Relaxed crystal structures

NbMo (Cmmm), relaxed in r2SCAN:
{"group": "Cmmm", "cell": {"a": 3.22, "b": 4.593, "c": 4.505}, "sites": [["Nb", "2a", 0, 0, 0], ["Mo", "2c", 0.5, 0, 0.5]]}

MoSi (P213), relaxed in r2SCAN:
{"group": "P2_13", "cell": {"a": 4.858}, "sites": [["Mo", "4a", 0.1366, 0.1366, 0.1366], ["Si", "4a", 0.8481, 0.8481, 0.8481]]}
